Relaxed structures from a DFT study of these cases:
- a regular As-As bond with added F near the interface of Al2O3 on As-terminated In0.5Ga0.5As(001)
- a regular As-As bond near the interface of Al2O3 on As-terminated In0.5Ga0.5As(001)

They can include metastable forms and reference structures, such as a clean host or a free molecule. Learned potentials proposed many of the starting structures, and made any amorphous part.

A periodic cell (Al58As56FGa24H4In24O81, net moment 1 μB), relaxed in r2SCAN:
248
Lattice="11.849 0 0 0 11.7451 0 -0.5169 -0.4714 31.2563" pbc="T T T"
As 0.9 0.73 0.211
As 4.144 4.717 0.219
As 7.973 2.085 0.254
As 8.094 7.736 0.251
As 10.62 4.825 0.399
H 5.251 5.737 0.44
As 0.646 6.489 0.498
As 9.573 9.693 0.644
As 3.444 9.352 0.658
In 11.775 2.747 1.555
In 5.768 8.714 1.56
Ga 2.615 11.47 1.6
Ga 8.504 0.001 1.742
In 5.704 2.926 1.672
Ga 8.975 5.931 1.848
Ga 2.597 5.713 1.897
In 11.663 8.598 1.875
As 4.069 1.306 2.991
As 10.055 1.384 3.103
As 7.354 4.411 3.094
As 4.148 7.189 3.177
As 7.219 10.177 3.2
As 1.385 4.111 3.282
As 1.351 10.132 3.286
As 10.098 7.281 3.499
Ga 8.647 2.828 4.554
In 5.602 11.66 4.619
Ga 2.808 2.718 4.654
In 5.673 5.702 4.668
Ga 2.756 8.64 4.651
Ga 8.608 8.744 4.744
In 11.541 11.607 4.652
In 11.674 5.632 4.754
As 7.265 1.366 6.044
As 1.371 1.291 6.093
As 4.119 4.2 6.137
As 9.968 4.227 6.133
As 1.396 7.19 6.133
As 7.236 7.221 6.127
As 4.054 10.163 6.114
As 9.983 10.177 6.176
Ga 8.6 -0.092 7.554
In 5.708 2.768 7.617
In 11.615 2.763 7.555
Ga 2.736 5.706 7.551
Ga 8.611 5.745 7.571
In 5.644 8.695 7.579
In 11.601 8.651 7.586
Ga 2.687 11.593 7.604
As 9.989 1.322 9.012
As 1.34 4.278 8.997
As 4.067 7.181 9.01
As 9.964 7.207 9.048
As 7.238 10.183 9.012
As 4.066 1.322 9.064
As 7.262 4.289 9.066
As 1.323 10.133 9.072
In 5.667 -0.14 10.537
In 11.539 -0.147 10.523
Ga 2.701 2.846 10.474
Ga 8.656 2.798 10.465
In 5.627 5.748 10.526
In 11.553 5.689 10.478
Ga 2.701 8.621 10.473
Ga 8.566 8.705 10.481
As 1.289 1.417 11.891
As 7.281 1.38 11.95
As 1.307 7.158 11.913
As 4.092 10.057 11.925
As 9.993 4.205 11.973
As 4.037 4.288 12.013
As 7.211 7.232 11.971
As 9.891 10.166 11.975
Ga 2.692 -0.115 13.183
Ga 8.563 5.683 13.335
In 11.493 8.596 13.308
In 5.73 2.858 13.442
Ga 8.586 -0.05 13.484
In 11.596 2.796 13.524
Ga 2.612 5.736 13.463
In 5.651 8.663 13.545
As 1.165 10.293 14.518
As 4.108 1.239 14.646
As 9.95 7.061 14.762
As 3.89 7.247 14.947
As 9.982 1.381 15.046
As 7.248 4.372 14.972
As 7.267 10.21 14.972
As 1.307 4.263 15.054
Ga 2.535 9.038 16.054
Ga 2.811 2.603 16.194
Ga 8.822 8.675 16.224
In 5.449 -0.19 16.405
In 5.452 5.714 16.432
In 11.522 11.431 16.361
Ga 8.614 2.923 16.484
In 11.43 5.724 16.474
As 6.864 7.692 17.407
As 0.628 7.973 17.36
As 1.834 0.704 17.582
As 4.528 3.555 17.629
H 8.357 0.27 17.694
As 7.257 1.317 17.774
As 10.561 9.468 17.825
As 3.396 10.569 17.761
As 9.93 4.446 18.229
H 1.072 7.798 18.797
Al 3.068 3.945 19.414
F 4.927 9.329 19.607
O 9.695 -0.263 19.753
Al -0.147 3.744 19.843
O 1.444 4.641 19.759
Al 6.305 8.055 19.768
O 0.05 1.952 19.935
Al 1.623 1.034 20.014
Al 8.697 5.882 19.968
O 6.911 6.208 19.953
Al 7.486 1.656 20.22
O 4.646 0.275 20.327
O 9.483 7.375 20.261
O 7.152 9.49 20.289
O 2.845 2.396 20.404
Al 10.451 1.047 20.513
O 9.153 2.296 20.536
O 3.868 5.126 20.562
Al 8.474 10.585 20.555
O 6.109 2.717 20.739
Al 5.693 10.677 20.659
Al 4.519 1.866 20.814
O 7.224 0.07 20.974
Al 2.157 5.808 21.05
Al 5.49 5.789 20.97
O 1.279 -0.132 21.245
O 5.29 7.506 21.218
O 2.632 7.479 21.421
O 11.168 3.859 21.572
O 8.72 4.96 21.557
Al 10.067 8.18 21.647
O 0.413 6.376 21.656
O -0.132 8.919 21.869
O 9.317 9.816 21.902
Al 9.35 3.345 21.991
Al 4.03 8.402 22.11
O 4.805 10.046 22.132
O 10.604 0.738 22.289
O 6.261 5.103 22.433
Al 1.154 7.825 22.425
Al 0.815 10.402 22.365
O 4.378 2.64 22.505
Al 6.196 3.302 22.473
O 2.012 4.746 22.523
Al 0.196 4.965 22.643
O 7.832 2.559 22.669
Al 7.965 5.903 22.901
Al 2.768 3.256 22.951
O 9.335 7.153 22.983
O 2.132 9.38 23.007
Al 9.856 10.805 23.235
Al 11.45 1.853 23.37
O 1.295 2.412 23.388
Al 4.882 10.989 23.64
O 10.147 3.026 23.667
O 5.963 0.766 23.767
O 4.107 7.708 23.797
O -0.301 10.727 23.823
O 8.582 -0.001 24.014
Al 7.571 1.443 24.004
O 3.611 0.518 24.185
O 7.131 7.063 24.23
O 1.252 7.368 24.151
O 6.109 3.178 24.319
O -0.351 5.17 24.343
O 8.346 4.857 24.377
O 6.227 10.035 24.431
Al 4.708 1.935 24.493
Al 8.866 7.702 24.612
Al 2.652 8.579 24.63
O 9.157 9.424 24.567
O 3.283 3.312 24.706
Al 5.446 7.206 24.812
Al 9.988 4.312 24.909
O 3.849 9.971 24.916
Al 7.824 10.443 25.003
O -0.035 1.398 25.067
Al 6.712 4.64 25.103
Al 1.534 2.359 25.298
O 5.159 5.505 25.317
Al 0.839 6.121 25.347
Al -0.072 -0.311 25.423
Al 3.095 -0.306 25.729
O 7.968 1.659 25.796
Al 3.659 4.642 25.874
O 2.49 5.888 25.969
O 9.625 6.944 25.956
Al 5.413 9.865 26.042
O 1.423 10.722 25.957
O 2.505 1.285 26.341
O 5.002 1.961 26.306
O 1.006 3.652 26.309
O 5.41 8.105 26.353
O 2.303 8.427 26.38
O 10.36 -0.002 26.497
O 9.906 3.459 26.453
Al 9.609 1.656 26.591
O 7.205 10.277 26.64
Al 6.631 2.32 26.766
O 6.872 4.085 26.75
O 0.329 6.71 26.947
O 4.493 11.116 26.933
Al 10.606 7.549 27.262
O 11.196 9.238 27.29
Al 1.189 9.54 27.377
O 3.565 3.852 27.495
Al 2.183 6.964 27.521
Al 3.56 2.031 27.583
Al 1.148 3.648 28.037
Al 10.681 10.811 28.018
Al 5.256 7.615 28.075
Al 9.741 3.698 28.305
Al 6.805 4.836 28.346
O 3.888 6.514 28.265
Al 7.759 10.009 28.302
O 9.446 1.916 28.366
O 6.965 2.007 28.432
O 6.639 6.571 28.434
O 8.47 8.448 28.374
O 0.526 11.12 28.384
O 1.912 2.129 28.67
O -0.456 4.099 28.719
O 1.726 5.3 28.727
O 1.808 8.429 28.705
Al 4.81 11.211 28.698
O 8.51 4.899 28.762
O 4.747 9.144 28.829
O 9.116 11.104 28.767
O 4.514 1.331 28.943
O 10.37 6.749 28.851
Al 3.677 4.887 29.013
Al 8.477 6.843 29.107
O 6.607 11.153 29.059
Al 8.069 0.802 29.225
O 5.486 4.091 29.24
O 3.025 11.034 29.219
Al -0.049 5.742 29.347
Al 1.596 0.451 29.377
Al 3.097 9.268 29.616
Al 5.743 2.35 29.712
H 9.488 9.427 30.475

A periodic cell (Al58As56FGa24H4In24O81, net moment 1 μB), relaxed in r2SCAN:
248
Lattice="11.849 0 0 0 11.7451 0 -0.5169 -0.4714 31.2563" pbc="T T T"
As 0.914 0.726 0.218
As 4.147 4.73 0.212
As 7.975 2.105 0.258
As 8.111 7.735 0.269
As 10.636 4.832 0.415
H 5.254 5.751 0.426
As 0.66 6.497 0.508
As 3.458 9.339 0.618
As 9.591 9.699 0.653
In 11.799 2.749 1.558
In 5.78 8.721 1.55
Ga 2.637 11.455 1.588
Ga 8.518 0.013 1.741
In 5.716 2.939 1.671
Ga 2.617 5.72 1.902
Ga 8.993 5.935 1.868
In 11.679 8.604 1.888
As 4.093 1.302 2.99
As 10.077 1.387 3.108
As 7.372 4.414 3.109
As 4.173 7.196 3.182
As 7.24 10.18 3.2
As 1.411 4.112 3.289
As 1.383 10.13 3.294
As 10.123 7.284 3.518
Ga 8.675 2.829 4.564
In 5.636 11.667 4.623
Ga 2.839 2.718 4.657
In 5.699 5.714 4.681
Ga 2.789 8.641 4.665
In 11.574 11.613 4.656
In 11.708 5.636 4.765
Ga 8.633 8.753 4.754
As 1.408 1.291 6.105
As 7.301 1.364 6.062
As 4.152 4.199 6.148
As 10.003 4.228 6.143
As 7.266 7.228 6.145
As 4.1 10.16 6.125
As 1.435 7.186 6.153
As 10.019 10.18 6.188
Ga 8.64 -0.091 7.574
In 5.747 2.772 7.63
In 11.655 2.767 7.567
Ga 2.778 5.701 7.573
Ga 8.651 5.75 7.577
In 5.682 8.698 7.61
In 11.639 8.652 7.597
Ga 2.736 11.591 7.607
As 10.034 1.327 9.032
As 1.384 4.269 9.025
As 4.109 7.171 9.043
As 7.285 10.182 9.045
As 4.116 1.313 9.079
As 7.306 4.296 9.076
As 10.007 7.202 9.062
As 1.382 10.124 9.075
In 11.611 -0.147 10.512
Ga 2.755 2.829 10.492
Ga 8.702 2.814 10.479
In 11.595 5.688 10.499
Ga 2.739 8.613 10.504
Ga 8.619 8.696 10.506
In 5.717 -0.135 10.571
In 5.688 5.747 10.558
As 1.345 1.401 11.92
As 7.333 1.406 11.969
As 10.044 4.203 12.005
As 4.086 4.273 12.035
As 1.334 7.157 11.951
As 7.265 7.234 12.011
As 4.15 10.038 11.955
As 9.98 10.168 11.969
Ga 2.742 -0.15 13.202
Ga 8.674 -0.039 13.449
Ga 8.626 5.687 13.378
In 11.514 8.582 13.366
In -0.196 2.788 13.548
In 5.788 2.872 13.491
Ga 2.665 5.731 13.475
In 5.703 8.661 13.61
As 1.226 10.269 14.578
As 4.146 1.218 14.673
As 9.958 7.081 14.85
As 7.441 10.197 14.913
As 7.292 4.408 15.023
As 3.98 7.157 14.981
As 10.06 1.364 15.08
As 1.375 4.238 15.075
Ga 2.558 8.87 16.04
Ga 2.893 2.601 16.247
In 5.75 -0.135 16.312
Ga 8.73 8.572 16.413
In 11.568 11.388 16.43
Ga 8.681 2.947 16.461
In 11.507 5.715 16.462
In 5.625 5.801 16.631
As 0.681 7.945 17.425
As 6.572 8.066 17.469
As 3.595 10.599 17.483
As 1.92 0.647 17.63
H 8.457 0.356 17.743
As 4.585 3.561 17.671
As 7.342 1.385 17.8
As 10.611 9.427 17.914
As 10.014 4.462 18.245
H 1.197 7.759 18.835
Al 3.076 3.942 19.417
O 1.457 4.636 19.74
O 9.586 -0.26 19.765
O 6.896 5.838 19.788
O 0.039 1.919 19.886
Al -0.111 3.717 19.859
Al 8.645 5.701 19.949
Al 6.927 7.837 19.858
Al 1.627 1.018 20.046
F 4.265 9.339 20.1
O 6.933 9.614 20.139
O 4.504 0.298 20.258
Al 7.461 1.708 20.263
O 2.803 2.417 20.444
O 8.799 7.466 20.378
Al 10.424 1.032 20.488
O 9.148 2.318 20.523
Al 8.284 10.672 20.543
O 3.87 5.133 20.556
Al 5.488 10.664 20.636
O 6.068 2.747 20.734
Al 4.491 1.879 20.81
Al 5.525 5.731 20.89
O 7.092 0.151 20.995
Al 2.176 5.82 21.035
O 1.169 -0.149 21.227
O 5.587 7.467 21.152
O 2.656 7.493 21.375
O 11.203 3.815 21.589
O 8.793 4.955 21.586
O 0.409 6.372 21.572
Al 9.854 8.236 21.64
Al 4.186 8.436 21.803
O -0.291 8.886 21.815
O 9.125 9.855 21.885
Al 9.362 3.313 22.012
O 4.87 10.094 22.218
O 10.559 0.753 22.267
Al 1.123 7.853 22.341
Al 0.663 10.398 22.343
O 6.283 5.093 22.406
O 4.368 2.641 22.509
Al 6.173 3.304 22.48
O 2.008 4.756 22.508
O 7.811 2.55 22.646
Al 0.202 4.993 22.619
Al 2.75 3.259 22.937
Al 7.95 5.891 22.897
O 9.298 7.166 22.983
O 1.96 9.417 22.99
Al 9.744 10.798 23.236
Al 11.439 1.854 23.346
O 1.285 2.407 23.375
O 4.125 7.771 23.637
O 10.124 3.008 23.679
Al 4.881 11.013 23.689
O 5.944 0.794 23.806
O 11.429 10.714 23.809
Al 7.543 1.478 24.026
O 1.262 7.315 24.046
O 8.54 0.025 24.056
O 3.592 0.539 24.194
O 7.101 7.032 24.233
O 6.107 3.2 24.324
O -0.376 5.179 24.314
O 8.343 4.858 24.372
Al 4.685 1.956 24.506
Al 2.648 8.587 24.501
O 9.086 9.429 24.549
O 6.208 10.062 24.488
Al 8.812 7.705 24.621
O 3.261 3.315 24.696
Al 5.386 7.23 24.727
Al 9.98 4.31 24.903
O 3.81 9.98 24.906
O -0.052 1.384 25.037
Al 6.689 4.694 25.088
Al 7.791 10.469 25.061
Al 1.512 2.348 25.287
O 5.111 5.525 25.265
Al 0.824 6.149 25.293
Al -0.132 -0.316 25.397
Al 3.055 -0.3 25.716
O 7.945 1.692 25.814
Al 3.637 4.649 25.854
O 2.457 5.881 25.941
O 1.373 10.748 25.933
O 9.576 6.967 25.968
Al 5.366 9.855 26.062
O 2.484 1.29 26.345
O 4.982 1.994 26.315
O 0.969 3.633 26.3
O 5.36 8.089 26.306
O 2.247 8.425 26.274
O 10.325 0.013 26.499
O 9.891 3.474 26.455
Al 9.585 1.673 26.597
O 6.842 4.136 26.739
O 7.177 10.257 26.689
Al 6.608 2.369 26.767
O 0.306 6.727 26.894
O 4.464 11.134 26.926
Al 10.595 7.553 27.251
O 11.167 9.25 27.269
Al 1.162 9.539 27.31
O 3.531 3.867 27.483
Al 2.166 6.984 27.453
Al 3.536 2.047 27.578
Al 1.127 3.651 28.023
Al 5.239 7.615 28.033
Al 10.661 10.82 28.017
O 3.863 6.525 28.227
Al 9.725 3.715 28.304
Al 6.788 4.865 28.344
Al 7.739 10.02 28.347
O 9.428 1.935 28.371
O 6.95 2.047 28.434
O 6.629 6.599 28.43
O 8.468 8.469 28.425
O 0.508 11.123 28.379
O 1.817 8.452 28.632
O 1.894 2.138 28.672
O -0.472 4.102 28.725
O 1.701 5.309 28.715
Al 4.798 11.247 28.687
O 8.493 4.914 28.768
O 10.374 6.752 28.844
O 4.746 9.153 28.781
O 9.1 11.124 28.781
O 4.5 1.358 28.941
Al 3.643 4.909 28.992
Al 8.475 6.853 29.117
O 6.588 11.188 29.078
Al 8.052 0.83 29.222
O 5.462 4.12 29.227
O 3.023 11.05 29.218
Al 1.582 0.453 29.364
Al -0.055 5.739 29.359
Al 3.096 9.278 29.569
Al 5.723 2.382 29.71
H 9.515 9.419 30.485

A periodic cell (Al58As56FGa24H4In24O81, charge +1), relaxed in r2SCAN:
248
Lattice="11.849 0 0 0 11.7451 0 -0.5169 -0.4714 31.2563" pbc="T T T"
As 0.916 0.723 0.229
As 4.14 4.707 0.217
As 7.958 2.077 0.257
As 8.112 7.735 0.263
As 10.641 4.824 0.408
H 5.25 5.726 0.423
As 0.664 6.49 0.514
As 3.466 9.343 0.641
As 9.597 9.692 0.648
In 11.795 2.744 1.567
In 5.788 8.712 1.562
Ga 2.639 11.455 1.606
In 5.719 2.923 1.69
Ga 8.521 -0.006 1.754
Ga 2.618 5.704 1.914
Ga 8.997 5.926 1.861
In 11.682 8.597 1.895
As 4.097 1.289 3.01
As 10.079 1.375 3.117
As 7.381 4.403 3.114
As 4.179 7.182 3.188
As 7.247 10.162 3.216
As 1.412 4.098 3.301
As 1.386 10.12 3.305
As 10.125 7.269 3.518
Ga 8.681 2.817 4.574
In 5.642 11.65 4.638
Ga 2.842 2.704 4.672
In 5.708 5.701 4.688
Ga 2.796 8.627 4.673
In 11.578 11.602 4.667
In 11.709 5.625 4.773
Ga 8.642 8.734 4.766
As 1.417 1.272 6.123
As 7.313 1.346 6.074
As 4.107 10.143 6.143
As 4.164 4.183 6.158
As 10.015 4.21 6.16
As 1.444 7.168 6.161
As 7.283 7.205 6.16
As 10.03 10.16 6.2
Ga 8.656 -0.108 7.584
In 5.759 2.754 7.638
In 11.67 2.751 7.582
Ga 2.787 5.682 7.58
Ga 8.667 5.729 7.598
In 11.653 8.634 7.607
In 5.702 8.682 7.616
Ga 2.744 11.571 7.629
As 10.052 1.303 9.049
As 1.404 4.248 9.044
As 4.129 7.151 9.045
As 4.132 1.297 9.098
As 7.324 4.266 9.097
As 10.033 7.18 9.086
As 1.387 10.1 9.103
As 7.309 10.16 9.059
Ga 2.771 2.808 10.514
Ga 8.724 2.785 10.497
In 11.624 5.667 10.522
Ga 2.767 8.586 10.505
Ga 8.649 8.681 10.519
In 11.614 11.575 10.543
In 5.742 -0.154 10.576
In 5.692 5.717 10.557
As 1.364 1.373 11.942
As 7.366 1.369 11.999
As 10.067 4.177 12.027
As 1.396 7.112 11.975
As 7.288 7.199 12.005
As 4.161 10.03 11.957
As 9.997 10.13 12.023
As 4.121 4.244 12.064
Ga 2.768 -0.16 13.231
Ga 8.646 5.67 13.378
In 11.605 8.567 13.37
Ga 8.705 -0.059 13.495
In 5.819 2.837 13.508
Ga 2.697 5.67 13.521
In -0.168 2.765 13.567
In 5.726 8.633 13.556
As 1.303 10.229 14.627
As 4.194 1.186 14.699
As 10.041 7.037 14.818
As 7.354 10.218 14.948
As 7.347 4.359 15.046
As 3.989 7.205 14.998
As 10.108 1.319 15.119
As 1.4 4.186 15.134
Ga 8.928 8.754 16.167
Ga 2.642 8.939 16.171
Ga 2.907 2.494 16.283
In 5.567 -0.228 16.425
Ga 8.716 2.866 16.509
In 11.491 5.641 16.525
In 5.514 5.677 16.49
In -0.165 11.387 16.464
As 0.69 7.899 17.435
As 7.071 7.666 17.47
As 2.055 0.512 17.748
As 4.578 3.52 17.721
H 8.39 0.271 17.774
As 7.296 1.323 17.811
As 10.63 9.419 17.881
As 3.674 10.363 17.896
F 8.447 6.447 18.036
As 10.071 4.278 18.275
H 1.121 7.737 18.88
Al 3.034 3.984 19.411
O 9.645 -0.259 19.739
O 1.424 4.67 19.747
Al 8.59 5.773 19.817
Al -0.093 3.681 19.88
O 6.802 5.981 19.851
O 0.077 1.892 19.956
Al 6.883 7.909 19.974
Al 1.656 1.006 20.103
O 6.877 9.696 20.116
Al 7.483 1.767 20.247
O 4.565 0.386 20.35
O 8.716 7.541 20.439
Al 10.44 1.035 20.503
O 9.172 2.317 20.535
O 2.785 2.464 20.454
O 3.815 5.192 20.546
Al 8.348 10.677 20.496
O 6.094 2.812 20.719
Al 4.493 2.003 20.782
Al 5.68 10.909 20.764
Al 5.432 5.821 20.916
O 7.191 0.189 21.033
Al 2.121 5.856 21.031
O 5.399 7.602 21.093
O 1.241 -0.146 21.312
O 2.619 7.532 21.404
O 8.733 4.996 21.511
O 11.185 3.842 21.59
O 0.375 6.398 21.595
Al 9.844 8.254 21.67
O -0.301 8.911 21.85
O 9.115 9.877 21.875
Al 9.344 3.374 21.985
Al 4.082 8.387 22.046
O 4.742 10.086 22.068
O 10.566 0.726 22.278
O 6.229 5.173 22.406
Al 1.075 7.856 22.396
Al 0.677 10.406 22.394
O 4.363 2.727 22.483
Al 6.168 3.372 22.464
O 1.993 4.806 22.513
O 7.795 2.597 22.626
Al 0.182 5.004 22.633
Al 2.737 3.306 22.93
Al 7.946 5.918 22.874
O 9.321 7.161 22.995
O 1.975 9.393 23.026
Al 9.749 10.845 23.221
Al 11.426 1.874 23.339
O 1.262 2.465 23.36
Al 4.796 11.015 23.631
O 5.898 0.794 23.72
O 10.1 3.021 23.657
O 4.101 7.737 23.731
O 11.424 10.709 23.834
O 8.494 0.042 24.004
Al 7.496 1.503 23.993
O 1.226 7.32 24.1
O 3.553 0.549 24.164
O 7.101 7.09 24.201
O 6.104 3.189 24.303
O -0.397 5.177 24.322
O 8.318 4.874 24.354
O 6.149 10.064 24.4
Al 4.663 1.962 24.481
O 9.064 9.449 24.518
Al 8.818 7.723 24.622
Al 2.589 8.579 24.587
O 3.257 3.335 24.686
Al 5.413 7.213 24.784
Al 9.956 4.309 24.898
O 3.775 9.986 24.873
O -0.042 1.393 25.016
Al 7.743 10.475 24.982
Al 6.693 4.653 25.106
Al 1.499 2.378 25.273
O 5.134 5.513 25.287
Al 0.81 6.107 25.334
Al -0.135 -0.298 25.411
Al 3.03 -0.287 25.709
O 7.905 1.68 25.795
Al 3.633 4.657 25.867
O 1.364 10.745 25.942
O 2.468 5.905 25.951
O 9.575 6.973 25.962
Al 5.344 9.869 26.021
O 2.466 1.31 26.322
O 4.962 1.984 26.288
O 0.967 3.679 26.28
O 5.351 8.109 26.321
O 2.245 8.44 26.339
O 9.862 3.466 26.444
O 10.313 0.033 26.489
Al 9.537 1.672 26.599
O 7.14 10.269 26.616
Al 6.58 2.34 26.782
O 6.837 4.104 26.751
O 0.294 6.722 26.917
O 4.434 11.129 26.9
Al 10.58 7.56 27.259
O 11.153 9.258 27.271
Al 1.145 9.558 27.357
O 3.526 3.867 27.484
Al 2.143 6.982 27.499
Al 3.512 2.048 27.574
Al 1.109 3.665 28.015
Al 10.637 10.829 28.008
Al 5.218 7.625 28.054
O 3.848 6.528 28.248
Al 9.702 3.712 28.306
Al 7.712 10.019 28.283
O 9.394 1.935 28.368
O 6.918 2.028 28.444
Al 6.771 4.857 28.352
O 6.604 6.592 28.426
O 8.435 8.464 28.37
O 0.48 11.138 28.377
O 1.868 2.143 28.651
O 11.357 4.111 28.705
O 1.688 5.311 28.716
O 1.778 8.449 28.676
O 9.066 11.118 28.746
Al 4.767 11.226 28.671
O 8.477 4.918 28.763
O 4.713 9.163 28.788
O 4.473 1.346 28.926
O 10.35 6.764 28.852
Al 3.634 4.903 29.007
O 6.562 11.171 29.031
Al 8.452 6.862 29.11
Al 8.017 0.809 29.226
O 5.446 4.108 29.23
O 2.987 11.045 29.198
Al 1.56 0.462 29.369
Al -0.084 5.74 29.37
Al 3.069 9.279 29.596
Al 5.691 2.367 29.723
H 9.515 9.422 30.478

A periodic cell (Al58As56FGa24H4In24O81, charge +1), relaxed in r2SCAN:
248
Lattice="11.849 0 0 0 11.7451 0 -0.5169 -0.4714 31.2563" pbc="T T T"
As 7.972 2.102 0.244
As 4.14 4.721 0.196
As 0.929 0.695 0.253
As 8.167 7.733 0.27
As 10.638 4.831 0.403
H 5.23 5.761 0.4
As 0.656 6.497 0.456
As 9.634 9.71 0.643
As 3.58 9.459 0.699
In 5.931 8.782 1.503
In 11.811 2.756 1.562
In 5.735 2.962 1.633
Ga 8.548 0.032 1.721
Ga 2.647 11.534 1.707
Ga 2.59 5.707 1.851
Ga 9.027 5.936 1.888
In 11.716 8.605 1.868
As 4.138 1.352 3.02
As 10.079 1.421 3.103
As 7.375 4.441 3.089
As 4.123 7.276 3.061
As 7.296 10.216 3.222
As 1.419 4.127 3.284
As 1.373 10.147 3.32
As 10.158 7.307 3.516
In 5.666 -0.059 4.636
Ga 8.681 2.863 4.571
In 5.721 5.799 4.621
Ga 2.858 2.76 4.669
Ga 2.805 8.664 4.671
In 11.576 11.664 4.665
In 11.732 5.658 4.769
Ga 8.683 8.781 4.767
As 1.435 1.323 6.104
As 7.327 1.39 6.062
As 4.18 4.278 6.107
As 10.023 4.252 6.136
As 7.284 7.263 6.127
As 4.135 10.169 6.117
As 1.464 7.203 6.152
As 10.05 10.216 6.201
Ga 8.673 -0.057 7.593
In 5.774 2.824 7.607
In 11.682 2.8 7.576
Ga 2.808 5.731 7.59
Ga 8.671 5.769 7.576
In 5.725 8.729 7.631
In 11.679 8.684 7.597
Ga 2.769 11.605 7.595
As 4.149 1.337 9.038
As 10.066 1.361 9.043
As 1.412 4.296 9.031
As 4.141 7.203 9.045
As 10.04 7.228 9.038
As 7.332 4.32 9.069
As 1.423 10.15 9.066
As 7.335 10.212 9.059
In 11.669 -0.113 10.512
Ga 2.781 2.815 10.479
Ga 8.727 2.842 10.497
In 11.615 5.724 10.506
Ga 2.771 8.64 10.515
Ga 8.695 8.726 10.518
In 5.758 -0.093 10.568
In 5.71 5.763 10.558
As 1.384 1.416 11.944
As 4.184 10.079 11.944
As 7.372 1.428 11.984
As 4.124 4.239 11.989
As 10.076 4.232 12.011
As 1.359 7.184 11.955
As 7.322 7.248 11.971
As 10.087 10.182 11.982
Ga 2.796 -0.129 13.245
Ga 8.788 -0.001 13.429
Ga 2.653 5.644 13.4
Ga 8.659 5.726 13.382
In 5.806 2.875 13.522
In -0.207 8.653 13.462
In 5.76 8.666 13.549
In -0.174 2.808 13.569
As 4.114 1.297 14.727
As 1.391 10.295 14.725
As 4.014 7.078 14.803
As 9.978 7.142 14.849
As 7.465 10.271 14.821
As 7.323 4.437 15.027
As 10.115 1.363 15.102
As 1.377 4.272 15.092
Ga 2.788 8.798 16.059
In 5.735 -0.068 16.235
Ga 8.804 8.78 16.298
Ga 2.768 2.57 16.37
Ga 8.705 2.957 16.464
In 5.479 5.716 16.529
In 11.523 5.782 16.482
In -0.108 -0.209 16.571
As 0.775 7.987 17.425
As 4.705 9.596 17.416
As 6.572 7.952 17.455
H 8.438 0.35 17.723
As 2.092 0.621 17.717
As 4.543 3.54 17.703
As 7.337 1.393 17.769
As 10.665 9.479 17.897
As 9.995 4.495 18.232
H 1.196 7.76 18.861
Al 3.022 3.921 19.453
O 9.526 -0.289 19.756
O 1.407 4.625 19.754
O 6.85 5.866 19.779
O -0.029 1.912 19.931
Al -0.161 3.704 19.861
Al 6.871 7.826 19.919
Al 8.605 5.695 19.953
Al 1.571 1.025 20.054
O 6.858 9.6 20.124
Al 7.413 1.695 20.241
F 4.131 9.328 20.179
O 4.439 0.295 20.273
O 8.743 7.471 20.373
Al 10.366 1.003 20.486
O 9.098 2.299 20.513
Al 8.217 10.657 20.54
O 2.75 2.447 20.591
O 3.822 5.123 20.575
Al 5.403 10.652 20.636
O 6.033 2.745 20.731
Al 4.462 1.866 20.835
Al 5.475 5.718 20.895
O 7.032 0.141 20.975
Al 2.122 5.803 21.058
O 1.115 -0.148 21.243
O 5.529 7.457 21.17
O 2.604 7.465 21.417
O 11.139 3.821 21.583
O 8.739 4.938 21.576
O 0.358 6.358 21.601
Al 9.808 8.233 21.647
Al 4.122 8.426 21.84
O -0.337 8.874 21.835
O 9.064 9.843 21.884
Al 9.322 3.297 22.001
O 4.851 10.076 22.238
O 10.483 0.711 22.269
Al 0.636 10.384 22.348
O 6.248 5.08 22.403
Al 1.07 7.832 22.374
O 4.371 2.603 22.541
Al 6.15 3.29 22.486
O 1.955 4.716 22.513
O 7.779 2.531 22.648
Al 0.157 4.965 22.627
Al 2.696 3.181 22.838
Al 7.913 5.866 22.9
O 9.242 7.151 22.977
O 1.925 9.397 23.008
Al 9.716 10.807 23.213
Al 11.392 1.804 23.345
O 1.237 2.349 23.352
O 10.092 2.977 23.668
O 4.081 7.752 23.663
Al 4.859 10.996 23.703
O 5.921 0.77 23.827
O 11.399 10.709 23.811
Al 7.518 1.459 24.028
O 8.51 0.002 24.065
O 1.209 7.308 24.087
O 3.563 0.512 24.196
O 6.087 3.188 24.336
O 11.436 5.153 24.325
O 7.062 6.984 24.263
O 8.319 4.832 24.364
Al 4.648 1.944 24.484
Al 2.607 8.569 24.525
O 6.177 10.03 24.501
Al 8.777 7.682 24.625
O 9.056 9.403 24.554
O 3.202 3.278 24.66
Al 5.343 7.206 24.745
Al 9.948 4.275 24.891
O 3.778 9.958 24.924
O -0.098 1.373 25.05
Al 6.659 4.696 25.083
Al 7.764 10.445 25.062
Al 1.493 2.336 25.258
O 5.065 5.499 25.267
Al 0.789 6.109 25.314
Al -0.158 -0.334 25.401
Al 3.021 -0.321 25.717
O 7.933 1.68 25.81
Al 3.588 4.608 25.819
O 2.431 5.863 25.948
O 9.552 6.95 25.971
O 1.34 10.723 25.953
Al 5.335 9.836 26.071
O 2.446 1.27 26.339
O 4.95 1.971 26.304
O 0.951 3.617 26.288
O 5.335 8.069 26.325
O 2.222 8.405 26.308
O 9.871 3.453 26.449
O 10.305 -0.017 26.512
Al 9.576 1.651 26.582
Al 6.582 2.359 26.736
O 6.822 4.126 26.733
O 7.146 10.254 26.697
O 0.282 6.683 26.935
O 4.42 11.102 26.951
Al 10.57 7.537 27.247
O 11.15 9.224 27.29
Al 1.14 9.516 27.335
O 3.503 3.836 27.465
Al 2.158 6.956 27.459
Al 3.517 2.017 27.557
Al 1.11 3.615 28.011
Al 5.226 7.587 28.044
Al 10.64 10.798 28.025
O 3.847 6.502 28.24
Al 9.706 3.696 28.284
Al 6.769 4.836 28.34
Al 7.71 10.01 28.35
O 9.41 1.916 28.364
O 6.922 2.023 28.408
O 6.614 6.57 28.449
O 8.429 8.457 28.434
O 0.487 11.092 28.412
O 1.869 2.104 28.675
O 11.358 4.086 28.708
O 1.696 5.271 28.709
O 1.797 8.416 28.67
Al 4.774 11.225 28.704
O 8.473 4.887 28.771
O 10.337 6.738 28.839
O 4.73 9.111 28.819
O 9.078 11.107 28.791
O 4.465 1.331 28.94
Al 3.624 4.873 28.967
Al 8.451 6.831 29.095
O 6.561 11.172 29.095
Al 8.039 0.823 29.197
O 5.437 4.09 29.216
Al -0.063 5.736 29.286
O 3.009 11.007 29.272
Al 1.574 0.426 29.375
Al 3.086 9.23 29.583
Al 5.702 2.353 29.68
H 9.533 9.417 30.467
